Relaxed crystal structures

BiBr3 (P21/c), relaxed in HSE06+D3:
{"group": "P2_1/c", "cell": {"a": 6.641, "b": 9.436, "c": 8.081, "beta": 108.45}, "sites": [["Bi", "4e", 0.0208, 0.2062, 0.1599], ["Br", "4e", 0.2161, 0.559, 0.6891], ["Br", "4e", 0.2235, 0.577, 0.1721], ["Br", "4e", 0.3391, 0.2451, 0.9643]]}

Cs3Bi2Br9 (P-3m1), relaxed in HSE06+D3:
{"group": "P-3m1", "cell": {"a": 7.853, "c": 9.744}, "sites": [["Cs", "1a", 0, 0, 0], ["Cs", "2d", "1/3", "2/3", 0.6645], ["Bi", "2d", "1/3", "2/3", 0.1935], ["Br", "3e", 0.5, 0, 0], ["Br", "6i", 0.1641, 0.3282, 0.3415]]}

BiBr3 (R-3c), relaxed in HSE06+D3:
{"group": "R-3c", "cell": {"a": 6.859, "c": 19.095}, "sites": [["Bi", "6b", 0, 0, 0], ["Br", "18e", 0.688, 0, 0.25]]}

BiBr3 (Cmcm), relaxed in HSE06+D3:
{"group": "Cmcm", "cell": {"a": 4.021, "b": 12.597, "c": 8.978}, "sites": [["Bi", "4c", 0, 0.237, 0.25], ["Br", "4c", 0, 0.5767, 0.25], ["Br", "8f", 0, 0.143, 0.5641]]}

BiBr2F (Pmmn), relaxed in HSE06+D3:
{"group": "Pmmn", "origin": 2, "cell": {"a": 3.967, "b": 8.219, "c": 6.264}, "sites": [["Bi", "2a", 0.25, 0.25, 0.4871], ["F", "2b", 0.25, 0.75, 0.6843], ["Br", "4e", 0.25, 0.5408, 0.2424]]}

BiBr3 (P63/m), relaxed in HSE06+D3:
{"group": "P6_3/m", "cell": {"a": 8.229, "c": 4.048}, "sites": [["Bi", "2c", "1/3", "2/3", 0.25], ["Br", "6h", 0.3901, 0.2897, 0.25]]}

BiOBr (Cmcm), relaxed in HSE06+D3:
{"group": "Cmcm", "cell": {"a": 3.85, "b": 17.515, "c": 3.878}, "sites": [["Bi", "4c", 0, 0.3212, 0.25], ["O", "4c", 0, 0.7497, 0.25], ["Br", "4c", 0, 0.0895, 0.25]]}

BiBr2Cl (Cmcm), relaxed in HSE06+D3:
{"group": "Cmcm", "cell": {"a": 3.96, "b": 12.37, "c": 8.918}, "sites": [["Bi", "4c", 0, 0.2378, 0.25], ["Cl", "4c", 0, 0.5871, 0.25], ["Br", "8f", 0, 0.1389, 0.5631]]}

BiOBr (Pnma), relaxed in HSE06+D3:
{"group": "Pnma", "cell": {"a": 7.248, "b": 3.844, "c": 9.031}, "sites": [["Bi", "4c", 0.1759, 0.25, 0.078], ["O", "4c", 0.8838, 0.25, 0.0389], ["Br", "4c", 0.4554, 0.25, 0.8288]]}
